Relaxed structures from a DFT study of C on As's site at the Ga core of the Lomer edge dislocation in GaAs (F-43m)

They can include metastable forms and reference structures, such as a clean host or a free molecule. Learned potentials proposed many of the starting structures, and made any amorphous part.

The defect in the dipole's cell (As279CGa280, charge +1), relaxed in r2SCAN:
560
Lattice="19.9079 -20.1493 -2.0116 19.9108 20.1493 1.9971 0 0 16.0337" pbc="T T T"
As 10.618 -5.318 -0.12
Ga 19.943 -18 -0.01
As 22.042 -16.57 -0.012
As 18.068 -16.503 -0.011
Ga 24.436 -12.296 -0.012
Ga 20.439 -12.248 -0.013
Ga 16.528 -12.11 -0.02
Ga 12.631 -11.959 -0.011
As 26.514 -10.895 -0.012
As 22.457 -10.818 -0.013
As 10.617 -10.654 -0.009
As 18.531 -10.746 -0.014
As 14.62 -10.633 -0.034
Ga 8.65 -6.66 -0.021
Ga 12.575 -6.664 -0.029
Ga 16.502 -6.556 -0.014
Ga 20.377 -6.477 -0.012
Ga 24.385 -6.472 -0.012
Ga 28.472 -6.384 -0.012
Ga 32.581 -6.384 -0.012
As 6.727 -5.224 -0.014
As 14.502 -5.225 -0.021
As 18.365 -5.036 -0.011
As 22.326 -5.027 -0.011
As 26.362 -4.977 -0.012
As 34.69 -4.978 -0.013
As 30.527 -4.858 -0.012
Ga 9.394 -1.32 -0.045
Ga 11.819 -1.32 -0.04
Ga 5.546 -0.834 -0.005
Ga 15.675 -0.835 -0.009
Ga 1.531 -0.744 -0.003
Ga 19.699 -0.745 -0.009
Ga 23.737 -0.697 -0.01
Ga 37.317 -0.696 -0.016
Ga 27.826 -0.617 -0.011
Ga 33.229 -0.617 -0.014
Ga 10.605 -4.055 1.944
As 19.545 -19.399 1.995
Ga 18.283 -15.081 1.99
Ga 22.257 -15.146 1.992
As 24.355 -13.757 1.99
As 20.328 -13.671 1.991
As 16.468 -13.494 1.987
Ga 18.538 -9.356 1.991
Ga 22.462 -9.372 1.991
Ga 26.505 -9.402 1.992
Ga 10.616 -9.316 1.997
Ga 14.626 -9.312 1.987
As 8.615 -7.991 1.995
As 12.62 -7.993 1.988
As 16.585 -7.925 1.99
As 20.48 -7.9 1.992
As 24.471 -7.934 1.992
As 28.514 -7.883 1.992
Ga 6.826 -3.877 1.996
Ga 14.393 -3.878 1.986
Ga 18.171 -3.627 1.994
Ga 22.141 -3.597 1.994
Ga 26.229 -3.521 1.993
Ga 34.825 -3.521 1.991
Ga 30.528 -3.363 1.992
As 8.78 -2.538 1.992
As 12.439 -2.54 1.998
As 5.107 -2.222 2
As 16.117 -2.222 1.996
As 20.058 -2.147 1.996
As 24.067 -2.115 1.995
As 36.984 -2.115 1.989
As 28.228 -2.02 1.993
As 32.825 -2.02 1.991
Ga 8.189 1.867 1.986
Ga 13.033 1.865 1.99
Ga 4.051 2.088 1.999
Ga 17.177 2.084 1.997
Ga 21.198 2.147 1.996
Ga 25.136 2.212 1.995
Ga 35.919 2.214 1.987
Ga 28.795 2.691 1.992
Ga 32.26 2.691 1.991
As 10.614 3.079 1.996
As 6.249 3.437 1.992
As 14.98 3.432 1.996
As 19.097 3.575 2
As 23.074 3.644 1.997
As 26.773 3.944 1.993
As 34.281 3.945 1.989
As 30.527 4.289 1.992
Ga 8.602 7.704 2
Ga 12.632 7.704 2
Ga 16.705 7.851 2.002
Ga 20.703 7.898 1.999
Ga 24.615 8.039 1.987
Ga 28.514 8.19 1.991
As 10.617 9.23 2
As 14.628 9.253 2
As 18.685 9.327 2
As 22.612 9.401 1.996
As 26.526 9.517 1.973
Ga 24.639 13.593 1.995
Ga 16.76 13.677 1.999
Ga 20.765 13.671 1.998
As 18.816 15.121 1.997
As 22.776 15.112 1.996
Ga 19.941 -17.996 3.999
As 22.041 -16.569 3.996
As 18.066 -16.496 3.998
Ga 24.437 -12.296 3.993
Ga 20.442 -12.248 3.996
Ga 16.542 -12.125 3.998
Ga 12.633 -11.963 4.001
As 26.515 -10.895 3.995
As 22.46 -10.819 3.994
As 10.617 -10.656 4.003
As 14.634 -10.655 3.998
As 18.534 -10.747 3.997
Ga 8.628 -6.662 4.007
Ga 12.597 -6.663 3.999
Ga 16.512 -6.563 3.997
Ga 20.381 -6.478 3.997
Ga 24.387 -6.473 3.997
Ga 28.473 -6.384 3.996
Ga 32.581 -6.385 3.996
As 10.615 -5.345 4.003
As 6.713 -5.227 4.007
As 14.515 -5.226 4
As 18.369 -5.037 3.999
As 22.329 -5.028 3.998
As 26.363 -4.977 3.997
As 34.689 -4.978 3.995
As 30.527 -4.858 3.996
Ga 9.393 -1.273 4.003
Ga 11.825 -1.274 4.005
Ga 5.542 -0.836 4.006
Ga 15.681 -0.837 4.002
Ga 1.529 -0.742 4.007
Ga 19.702 -0.742 4.001
Ga 23.738 -0.696 3.999
Ga 37.315 -0.695 3.993
Ga 27.826 -0.616 3.998
Ga 33.229 -0.616 3.995
As 7.745 0.499 4.002
As 13.48 0.495 4.007
As 3.67 0.687 4.005
As 17.559 0.685 4.003
As 21.595 0.749 4.002
As 25.629 0.824 4
As 35.425 0.826 3.993
As 29.284 1.353 3.997
As 31.77 1.354 3.996
Ga 10.615 4.608 4.004
Ga 6.412 4.881 4.002
Ga 14.818 4.878 4.005
Ga 18.882 5 4.003
Ga 22.86 5.067 3.999
Ga 26.683 5.318 3.997
Ga 34.372 5.319 3.993
Ga 30.528 5.593 3.994
As 8.584 6.194 4.003
As 12.648 6.193 4.004
As 16.785 6.388 4.005
As 20.813 6.474 4.003
As 24.675 6.654 3.993
As 28.518 6.854 3.995
As 32.537 6.855 3.992
Ga 10.618 10.737 4.004
Ga 14.639 10.746 4.004
Ga 18.68 10.775 4.004
Ga 22.604 10.792 4.001
Ga 26.517 10.838 3.995
As 16.673 12.214 4.003
As 20.662 12.247 4.002
As 24.557 12.223 3.999
As 12.629 12.266 4.003
Ga 22.966 16.521 4.001
Ga 19.001 16.552 4.001
As 21.081 18.003 4
As 19.547 -19.4 6.003
Ga 18.282 -15.08 6.005
Ga 22.255 -15.144 6.001
As 20.327 -13.67 6.001
As 24.349 -13.749 5.999
As 16.467 -13.493 6.01
Ga 18.538 -9.356 6.002
Ga 22.463 -9.372 6
Ga 26.505 -9.403 6
Ga 10.616 -9.316 6.008
Ga 14.626 -9.311 6.007
As 8.614 -7.992 6.018
As 12.619 -7.992 6.011
As 16.585 -7.925 6.005
As 20.481 -7.9 6.002
As 24.471 -7.934 6.001
As 28.514 -7.883 6
Ga 6.827 -3.878 6.021
Ga 14.395 -3.877 6.011
Ga 18.172 -3.628 6.004
Ga 22.142 -3.597 6.003
Ga 26.229 -3.521 6.001
Ga 34.825 -3.521 5.999
Ga 30.528 -3.363 6
As 8.781 -2.537 6.011
As 12.44 -2.54 6.016
As 5.108 -2.222 6.011
As 16.119 -2.222 6.007
As 20.059 -2.147 6.004
As 24.067 -2.115 6.003
As 36.984 -2.115 5.998
As 28.228 -2.02 6.002
As 32.825 -2.02 5.999
Ga 8.189 1.867 6.018
Ga 13.034 1.865 6.021
Ga 4.05 2.088 6.01
Ga 17.178 2.085 6.008
Ga 21.201 2.152 6.006
Ga 25.135 2.214 6.004
Ga 35.919 2.215 5.996
Ga 28.795 2.693 6.001
Ga 32.259 2.694 6
As 10.614 3.079 6.012
As 6.248 3.438 6.012
As 14.981 3.433 6.016
As 19.098 3.576 6.009
As 23.077 3.651 6.007
As 26.772 3.946 6.003
As 34.281 3.947 5.998
As 30.527 4.293 6
Ga 8.602 7.704 6.007
Ga 12.632 7.703 6.008
Ga 16.703 7.849 6.007
Ga 20.7 7.897 6.007
Ga 24.602 8.024 6.005
Ga 28.512 8.186 6.002
As 10.617 9.23 6.007
As 14.627 9.253 6.008
As 18.682 9.326 6.008
As 22.608 9.399 6.007
As 26.511 9.495 6.005
Ga 24.628 13.584 6.007
Ga 16.757 13.676 6.007
Ga 20.761 13.67 6.007
As 18.813 15.121 6.006
As 22.771 15.11 6.005
Ga 10.607 -4.055 6.062
Ga 19.942 -17.999 8.007
As 22.04 -16.568 8.004
As 18.067 -16.502 8.006
Ga 24.434 -12.293 8.004
Ga 20.438 -12.247 8.006
Ga 16.528 -12.109 8.017
Ga 12.631 -11.959 8.012
As 26.513 -10.893 8.005
As 22.456 -10.817 8.005
As 10.617 -10.654 8.015
As 18.53 -10.745 8.008
As 14.619 -10.632 8.03
Ga 8.65 -6.663 8.035
Ga 12.575 -6.662 8.026
Ga 16.501 -6.555 8.009
Ga 20.377 -6.477 8.006
Ga 24.385 -6.472 8.005
Ga 28.472 -6.384 8.005
Ga 32.581 -6.385 8.004
As 6.726 -5.226 8.028
As 14.501 -5.224 8.02
As 18.365 -5.036 8.008
As 22.326 -5.028 8.007
As 26.362 -4.977 8.005
As 34.69 -4.978 8.004
As 30.527 -4.858 8.005
Ga 5.548 -0.834 8.016
Ga 15.678 -0.835 8.012
Ga 1.531 -0.743 8.015
Ga 19.701 -0.744 8.009
Ga 23.737 -0.696 8.008
Ga 37.316 -0.696 8.002
Ga 27.826 -0.617 8.006
Ga 33.229 -0.616 8.003
As 7.761 0.475 8.027
As 13.466 0.47 8.031
As 3.672 0.686 8.014
As 17.558 0.684 8.012
As 21.594 0.748 8.009
As 25.629 0.824 8.008
As 35.425 0.825 8.001
As 29.283 1.353 8.004
As 31.771 1.354 8.003
Ga 10.615 4.614 8.014
Ga 6.405 4.894 8.01
Ga 14.824 4.89 8.013
Ga 18.884 5.001 8.012
Ga 22.861 5.068 8.013
Ga 26.684 5.319 8.008
Ga 34.371 5.32 8.003
Ga 30.528 5.593 8.006
As 8.583 6.198 8.012
As 12.649 6.197 8.013
As 16.79 6.395 8.014
As 20.815 6.475 8.013
As 24.676 6.655 8.016
As 28.518 6.855 8.008
As 32.536 6.855 8.004
Ga 10.618 10.737 8.012
Ga 14.639 10.746 8.012
Ga 18.68 10.774 8.012
Ga 22.604 10.791 8.013
Ga 26.517 10.838 8.015
As 16.673 12.214 8.012
As 20.661 12.246 8.011
As 24.557 12.222 8.013
As 12.629 12.266 8.012
Ga 22.967 16.521 8.01
Ga 19.002 16.552 8.01
As 21.082 18.002 8.008
As 10.614 -5.318 8.127
Ga 9.397 -1.319 8.051
Ga 11.821 -1.321 8.051
As 19.545 -19.4 10.011
Ga 18.285 -15.085 10.01
Ga 22.256 -15.145 10.009
As 20.327 -13.671 10.009
As 24.349 -13.749 10.008
As 16.47 -13.502 10.012
Ga 18.528 -9.352 10.012
Ga 22.457 -9.369 10.01
Ga 26.502 -9.401 10.009
Ga 10.616 -9.295 10.008
Ga 14.586 -9.268 10.038
As 16.573 -7.922 10.013
As 20.471 -7.898 10.012
As 24.466 -7.933 10.01
As 28.513 -7.882 10.009
Ga 6.834 -3.868 10.046
Ga 14.387 -3.866 10.035
Ga 18.163 -3.626 10.012
Ga 22.137 -3.597 10.011
Ga 26.227 -3.521 10.01
Ga 34.827 -3.521 10.008
Ga 30.528 -3.363 10.009
As 5.114 -2.217 10.019
As 16.113 -2.219 10.015
As 20.054 -2.149 10.014
As 24.065 -2.116 10.012
As 36.987 -2.116 10.006
As 28.227 -2.021 10.01
As 32.826 -2.021 10.007
Ga 8.181 1.886 10.016
Ga 13.041 1.88 10.019
Ga 4.049 2.091 10.017
Ga 17.179 2.088 10.015
Ga 21.199 2.148 10.013
Ga 25.136 2.212 10.013
Ga 35.919 2.214 10.005
Ga 28.795 2.691 10.009
Ga 32.26 2.691 10.008
As 10.614 3.086 10.018
As 6.241 3.449 10.013
As 14.987 3.442 10.019
As 19.099 3.577 10.017
As 23.075 3.645 10.015
As 26.773 3.945 10.011
As 34.281 3.945 10.007
As 30.527 4.289 10.008
Ga 8.601 7.706 10.016
Ga 12.632 7.706 10.017
Ga 16.706 7.853 10.018
Ga 20.703 7.898 10.018
Ga 24.615 8.039 10.023
Ga 28.514 8.19 10.013
As 10.617 9.232 10.016
As 14.629 9.254 10.017
As 18.686 9.328 10.019
As 22.612 9.401 10.018
As 26.525 9.516 10.037
Ga 24.639 13.592 10.018
Ga 16.76 13.676 10.016
Ga 20.765 13.671 10.016
As 18.816 15.121 10.014
As 22.776 15.111 10.015
As 8.647 -7.933 10.081
As 12.586 -7.931 10.074
As 8.84 -2.615 10.053
As 12.381 -2.615 10.058
Ga 10.606 -4.231 10.366
Ga 19.942 -17.999 12.015
As 22.04 -16.568 12.013
As 18.067 -16.502 12.014
Ga 24.435 -12.293 12.013
Ga 20.44 -12.248 12.013
Ga 16.538 -12.122 12.015
Ga 12.624 -11.957 12.018
As 26.513 -10.893 12.013
As 22.457 -10.817 12.012
As 14.628 -10.655 12.014
As 18.532 -10.748 12.014
As 10.617 -10.643 12.019
Ga 16.441 -6.555 12.014
Ga 20.35 -6.473 12.014
Ga 24.375 -6.471 12.014
Ga 8.952 -6.445 12.024
Ga 12.273 -6.446 12.017
Ga 28.469 -6.384 12.013
Ga 32.584 -6.384 12.013
C 10.616 -5.366 12.02
As 6.816 -5.254 12.024
As 14.412 -5.253 12.016
As 18.321 -5.04 12.015
As 22.309 -5.029 12.015
As 26.356 -4.978 12.014
As 34.696 -4.979 12.012
As 30.527 -4.859 12.013
Ga 9.382 -1.26 12.02
Ga 11.83 -1.263 12.021
Ga 5.54 -0.83 12.023
Ga 15.686 -0.832 12.018
Ga 1.53 -0.742 12.023
Ga 19.702 -0.743 12.016
Ga 23.738 -0.697 12.016
Ga 37.316 -0.696 12.01
Ga 27.826 -0.617 12.014
Ga 33.229 -0.616 12.011
As 7.737 0.507 12.018
As 13.489 0.498 12.024
As 3.667 0.691 12.021
As 17.563 0.687 12.02
As 21.596 0.748 12.017
As 25.629 0.823 12.017
As 35.425 0.825 12.009
As 29.284 1.352 12.013
As 31.77 1.352 12.012
Ga 10.616 4.617 12.021
Ga 6.406 4.894 12.019
Ga 14.823 4.89 12.022
Ga 18.883 5.001 12.021
Ga 22.858 5.063 12.019
Ga 26.685 5.318 12.016
Ga 34.37 5.319 12.011
Ga 30.528 5.59 12.012
As 8.583 6.199 12.02
As 12.649 6.198 12.021
As 16.79 6.395 12.023
As 20.814 6.474 12.022
As 24.673 6.647 12.019
As 28.52 6.853 12.016
As 32.535 6.853 12.012
Ga 10.618 10.738 12.021
Ga 14.641 10.747 12.021
Ga 18.686 10.777 12.023
Ga 22.614 10.795 12.022
Ga 26.555 10.88 12.046
As 16.677 12.215 12.02
As 20.67 12.249 12.021
As 24.568 12.225 12.022
As 12.631 12.266 12.02
Ga 22.977 16.522 12.019
Ga 19.007 16.553 12.019
As 21.088 18.001 12.017
Ga 10.603 -4.231 13.673
As 19.547 -19.401 14.019
Ga 18.285 -15.085 14.019
Ga 22.256 -15.145 14.018
As 20.328 -13.671 14.017
As 24.349 -13.75 14.017
As 16.471 -13.502 14.018
Ga 18.529 -9.353 14.016
Ga 22.457 -9.37 14.016
Ga 26.503 -9.402 14.017
Ga 10.617 -9.295 14.031
Ga 14.588 -9.27 13.99
As 8.648 -7.931 13.967
As 12.588 -7.933 13.958
As 16.574 -7.922 14.016
As 20.472 -7.898 14.017
As 24.467 -7.933 14.018
As 28.513 -7.883 14.018
Ga 6.832 -3.867 14.004
Ga 14.385 -3.867 13.995
Ga 18.161 -3.627 14.018
Ga 22.136 -3.597 14.018
Ga 26.227 -3.521 14.018
Ga 34.827 -3.521 14.016
Ga 30.528 -3.363 14.017
As 8.839 -2.614 13.981
As 12.38 -2.615 13.993
As 5.113 -2.218 14.026
As 16.111 -2.218 14.022
As 20.052 -2.149 14.019
As 24.064 -2.117 14.019
As 36.987 -2.116 14.014
As 28.227 -2.021 14.018
As 32.826 -2.021 14.015
Ga 8.182 1.885 14.023
Ga 13.041 1.881 14.025
Ga 4.049 2.091 14.026
Ga 17.179 2.087 14.024
Ga 21.199 2.148 14.022
Ga 25.136 2.212 14.021
Ga 35.919 2.213 14.013
Ga 28.795 2.69 14.017
Ga 32.259 2.69 14.016
As 10.615 3.085 14.024
As 6.241 3.449 14.024
As 14.987 3.443 14.028
As 19.099 3.577 14.026
As 23.075 3.645 14.023
As 26.773 3.943 14.019
As 34.281 3.944 14.015
As 30.527 4.289 14.017
Ga 8.602 7.706 14.025
Ga 12.632 7.706 14.025
Ga 16.706 7.853 14.026
Ga 20.702 7.898 14.025
Ga 24.606 8.027 14.022
Ga 28.521 8.192 14.019
As 10.617 9.232 14.025
As 14.629 9.254 14.025
As 18.685 9.328 14.026
As 22.611 9.399 14.024
As 26.517 9.495 14.022
Ga 24.699 13.592 14.023
Ga 16.77 13.677 14.024
Ga 20.793 13.676 14.024
As 18.834 15.119 14.022
As 22.82 15.107 14.022
As 7.761 0.474 16.01
As 13.464 0.47 16.016
As 3.672 0.686 16.029
As 17.557 0.683 16.027
As 21.593 0.747 16.025
As 25.628 0.823 16.025
As 35.425 0.824 16.017
As 29.283 1.352 16.022
As 31.77 1.352 16.021
Ga 10.616 4.614 16.028
Ga 6.406 4.894 16.028
Ga 14.824 4.89 16.031
Ga 18.883 5.001 16.029
Ga 22.858 5.062 16.028
Ga 26.685 5.318 16.023
Ga 34.37 5.319 16.018
Ga 30.528 5.589 16.021
As 8.583 6.198 16.029
As 12.649 6.197 16.029
As 16.79 6.395 16.031
As 20.814 6.474 16.03
As 24.673 6.647 16.025
As 28.52 6.853 16.022
As 32.535 6.853 16.018
Ga 10.618 10.738 16.029
Ga 14.641 10.747 16.029
Ga 18.686 10.777 16.029
Ga 22.614 10.795 16.026
Ga 26.556 10.88 15.999
As 16.677 12.215 16.028
As 20.67 12.249 16.026
As 24.569 12.226 16.025
As 12.631 12.266 16.029
Ga 22.976 16.522 16.025
Ga 19.006 16.553 16.026
As 21.087 18 16.023
